Relaxed surfaces of Ba2PdH4 (P21/m)

Miller indices refer to the conventional cell with roughly a = 7.9 Å, b = 5.7 Å, c = 5.5 Å, beta = 99.1°. A slab's termination, or an adsorbate's site, needn't be the most stable one. Unless it was free, the lattice is the bulk crystal's, which may come from another functional.

A (001) slab (8 Ba, 16 H and 4 Pd atoms), relaxed in r2SCAN+rVV10 with the first 14 atoms held:
28
Lattice="5.6594 0 0 0 7.8891 0 0 0 25.0869" pbc="T T F"
H 1.415 6.51 10.571
Pd 4.245 1.964 10.702
H 4.245 3.827 11.022
Ba 4.245 6.819 11.097
Ba 1.415 3.8 11.366
H 2.877 1.454 11.75
H 5.612 1.454 11.75
H 0.047 5.578 13.337
H 2.782 5.578 13.337
Ba 4.245 3.232 13.721
Ba 1.415 0.213 13.99
H 1.415 3.205 14.065
Pd 1.415 5.068 14.385
H 4.245 0.522 14.516
Ba 4.245 4.332 8.115
H 2.868 6.556 8.416
H 5.621 6.556 8.416
H 1.415 3.977 8.518
Ba 1.415 0.939 9.012
H 4.245 1.7 8.993
Pd 1.415 5.735 9.002
Pd 4.245 1.297 16.085
H 1.415 5.332 16.094
Ba 4.245 6.093 16.075
H 4.245 3.055 16.569
H 0.038 0.476 16.671
H 2.791 0.476 16.671
Ba 1.415 2.699 16.972

A (10-1) slab (12 Ba, 24 H and 6 Pd atoms), relaxed in r2SCAN+rVV10:
42
Lattice="5.6594 0 0 0 8.8887 0 0 0 28.7726" pbc="T T F"
H 4.245 6.491 8.123
Ba 1.415 6.84 8.322
Ba 1.415 3.041 8.372
H 4.245 3.234 8.49
Pd 4.245 4.918 8.822
H 2.845 0.543 9.183
H 5.644 0.543 9.183
H 0.017 5.03 9.987
H 2.813 5.03 9.987
Pd 1.415 0.63 10.166
Ba 4.245 7.608 10.641
H 1.415 7.773 10.915
H 1.415 2.144 11.087
Ba 4.245 2.66 11.239
Ba 1.415 5.401 12.729
H 4.245 5.906 12.9
H 4.245 0.165 13.001
Ba 1.415 0.379 13.291
H 0.032 3.017 13.8
H 2.797 3.017 13.8
Pd 4.245 7.356 13.851
Pd 1.415 3.234 14.922
H 2.862 7.573 14.973
H 5.627 7.573 14.973
Ba 4.245 1.322 15.482
H 1.415 1.537 15.772
H 1.415 4.684 15.873
Ba 4.245 5.19 16.043
Ba 1.415 7.93 17.534
H 4.245 8.447 17.686
H 4.245 2.818 17.858
Ba 1.415 2.982 18.132
Pd 4.245 1.072 18.607
H 2.846 5.561 18.786
H 5.643 5.561 18.786
H 0.015 1.158 19.59
H 2.815 1.158 19.59
Pd 1.415 5.672 19.951
H 1.415 7.357 20.283
Ba 4.245 7.55 20.401
Ba 4.245 3.751 20.45
H 1.415 4.099 20.65

A (110) slab (12 Ba, 24 H and 6 Pd atoms), relaxed in r2SCAN+rVV10:
42
Lattice="5.5042 0 0 1.2286 9.6311 0 0 0 28.2577" pbc="T T F"
H 2.759 6.579 8.237
H 4.775 3.895 8.267
Ba 1.991 3.971 8.317
Ba 2.557 9.621 8.336
H 4.082 0.857 8.643
Pd 4.697 2.404 9.194
Pd 1.942 7.091 9.633
H 0.701 2.022 10.042
Ba 4.621 5.683 10.435
H 3.47 2.919 10.454
H 6.186 7.832 10.495
H 3.326 8.156 10.475
H 1.836 5.372 10.666
Ba 3.968 0.315 11.473
Ba 1.42 3.246 12.488
H 1.475 0.406 12.801
Ba 2.149 7.282 12.883
H 3.907 4.682 13.044
H 4.897 7.4 13.004
H 4.56 1.524 13.852
Pd 4.918 5.844 13.944
Pd 0.586 0.807 14.314
H 0.944 5.127 14.406
H 1.597 1.969 15.213
H 1.836 8.882 15.254
Ba 4.583 9 15.375
H 4.029 6.245 15.456
Ba 4.085 3.405 15.77
Ba 1.536 6.336 16.785
H 3.668 1.279 17.592
Ba 0.883 0.968 17.823
H 2.035 3.732 17.804
H 3.407 8.126 17.783
H 6.051 8.45 17.763
H 4.803 4.629 18.216
Pd 4.79 9.191 18.625
Pd 0.807 4.247 19.063
H 1.422 5.794 19.615
Ba 3.514 2.68 19.94
Ba 4.176 6.662 19.922
H 2.745 0.072 20.021
H 0.729 2.756 19.991

A (11-1) slab (12 Ba, 24 H and 6 Pd atoms), relaxed in r2SCAN+rVV10 with the first 18 atoms held:
42
Lattice="7.8946 0 0 -2.981 8.374 0 0 0 26.5301" pbc="T T F"
H 7.544 0.549 11.256
H 6.472 3.484 11.286
H 2.28 3.445 11.572
H 1.207 6.381 11.602
H 4.732 1.345 11.942
Pd 6.49 1.718 11.961
H -1.779 6.331 12.814
Ba 2.006 0.787 12.919
Ba 4.548 4.052 13.188
Ba 0.365 4.322 13.342
Ba 2.907 7.587 13.611
H 6.693 2.043 13.716
Pd -1.576 6.655 14.57
H 0.181 7.029 14.588
H 3.706 1.993 14.928
H 2.634 4.929 14.958
H -1.558 4.89 15.244
H -2.63 7.825 15.274
H 5.938 1.603 8.226
H 0.576 0.006 8.268
H 6.181 4.339 8.587
Pd 2.039 0.28 9.077
Ba 0.183 2.653 9.21
H 1.661 5.046 9.201
Ba 2.884 7.735 9.372
Ba 4.208 2.975 9.481
H 3.443 0.453 9.923
Ba -1.108 6.109 10.224
H 3.974 5.53 10.838
Pd 2.19 5.12 10.907
Pd 2.723 3.254 15.623
H 0.94 2.844 15.692
Ba 6.021 2.265 16.306
H 1.471 7.921 16.607
Ba 0.706 5.399 17.049
Ba 2.029 0.639 17.159
H 3.253 3.328 17.329
Ba 4.731 5.721 17.32
Pd 2.874 8.094 17.453
H -1.268 4.035 17.943
H -1.024 6.771 18.304
H 4.337 8.368 18.263

A (20-1) slab (16 Ba, 32 H and 8 Pd atoms), relaxed in r2SCAN+rVV10:
56
Lattice="5.6594 0 0 0 12.505 0 0 0 29.2264" pbc="T T F"
H 4.245 9.334 7.203
Ba 1.415 8.766 8.26
Pd 4.245 10.343 8.546
Ba 4.245 0.729 8.558
H 1.415 1.387 8.71
H 2.857 10.958 9.471
H 5.632 10.958 9.471
H 4.245 3.209 9.987
H 2.921 6.715 9.993
H 5.569 6.715 9.993
Ba 1.415 3.669 10.211
Pd 1.415 6.98 10.788
H 1.415 8.749 11.104
Ba 4.245 9.187 11.238
H 4.245 0.397 11.417
Pd 4.245 2.123 11.401
Ba 1.415 12.386 11.355
Ba 4.245 5.363 11.935
H 1.415 5.659 12.168
H 2.868 2.754 12.405
H 5.621 2.754 12.405
H 0.019 10.628 13.303
H 2.811 10.628 13.303
H 4.245 7.629 13.602
Ba 1.415 7.937 13.767
Pd 1.415 11.24 14.246
Ba 4.245 0.977 14.409
H 1.415 0.449 14.5
H 4.245 4.674 14.726
Ba 1.415 4.146 14.817
Pd 4.245 6.389 14.98
Ba 4.245 9.691 15.459
H 1.415 9.999 15.625
H 2.849 7 15.923
H 5.64 7 15.923
H 0.039 2.369 16.822
H 2.791 2.369 16.822
H 4.245 11.969 17.058
Ba 1.415 12.265 17.291
Pd 1.415 3 17.826
H 1.415 4.726 17.81
Ba 4.245 5.242 17.872
Ba 1.415 8.442 17.988
H 4.245 8.879 18.123
Pd 4.245 10.648 18.438
Ba 4.245 1.454 19.016
H 1.415 1.914 19.239
H 0.091 10.913 19.233
H 2.739 10.913 19.233
H 0.027 6.67 19.755
H 2.802 6.67 19.755
H 4.245 3.736 20.516
Ba 1.415 4.395 20.669
Pd 1.415 7.285 20.68
Ba 4.245 8.862 20.967
H 1.415 8.294 22.024

A (111) slab (16 Ba, 32 H and 8 Pd atoms), relaxed in r2SCAN+rVV10 with the first 24 atoms held:
56
Lattice="7.8946 0 0 -3.2004 9.1665 0 0 0 29.0781" pbc="T T F"
H -0.351 1.938 12.099
Pd -1.796 7.093 12.266
Ba 2.688 8.419 12.438
H -0.038 7.301 12.576
Ba 0.491 4.565 12.708
Ba 4.203 4.602 13.016
H 4.732 1.865 13.147
Ba 2.006 0.748 13.286
Pd 6.49 2.073 13.458
H 5.045 7.228 13.624
H 2.058 6.228 14.309
H 6.472 3.671 14.469
H 2.28 3.418 14.609
H 6.693 0.861 14.769
H 0.506 9.027 15.454
Pd 2.261 5.015 15.62
Ba -1.15 6.341 15.793
H 4.019 5.224 15.931
Ba 4.548 2.487 16.062
Ba 0.365 2.524 16.37
H -2.306 8.954 16.502
Ba 2.863 7.837 16.64
Pd -0.548 9.162 16.812
H 1.207 5.151 16.979
H 1.928 8.033 7.897
H 6.084 5.172 8.364
H 3.286 3.686 8.808
Ba 4.117 6.647 9.094
Pd 1.795 9.02 9.284
Ba 1.689 1.287 9.448
Ba 0.112 6.448 9.505
H 6.8 0.291 9.612
H 0.612 3.788 9.939
Ba 5.698 2.875 9.973
Pd 2.452 4.205 10.21
H 4.152 0.573 10.567
H -2.03 8.089 10.788
H 2.388 5.758 11.069
H -1.767 5.455 11.28
H 2.583 2.894 11.487
H 6.168 4.194 17.591
H 2.624 1.634 17.798
H 6.363 1.331 18.009
H -0.314 8.167 18.29
H 4.599 6.516 18.511
Pd 6.299 2.884 18.868
H 0.244 3.301 19.139
Ba 3.054 4.214 19.105
H 1.951 6.798 19.466
Ba 0.745 0.641 19.573
Ba -0.832 5.802 19.63
Pd 3.756 7.235 19.794
Ba 4.634 0.442 19.984
H 5.465 3.403 20.27
H 2.667 1.917 20.714
H 3.623 8.223 21.181
